Relaxed crystal structures

HfVP (Pnma), relaxed in r2SCAN:
{"group": "Pnma", "cell": {"a": 6.556, "b": 3.468, "c": 7.837}, "sites": [["Hf", "4c", 0.0411, 0.25, 0.6683], ["V", "4c", 0.13, 0.25, 0.0577], ["P", "4c", 0.7601, 0.25, 0.1381]]}

HfNbAs (Pnma), relaxed in r2SCAN:
{"group": "Pnma", "cell": {"a": 7.017, "b": 3.595, "c": 8.523}, "sites": [["Hf", "4c", 0.0411, 0.25, 0.6654], ["Nb", "4c", 0.1371, 0.25, 0.0601], ["As", "4c", 0.7561, 0.25, 0.1439]]}

HfTaSb (Pnma), relaxed in r2SCAN:
{"group": "Pnma", "cell": {"a": 7.319, "b": 3.753, "c": 8.914}, "sites": [["Hf", "4c", 0.0591, 0.25, 0.6682], ["Ta", "4c", 0.1266, 0.25, 0.0619], ["Sb", "4c", 0.7405, 0.25, 0.1389]]}
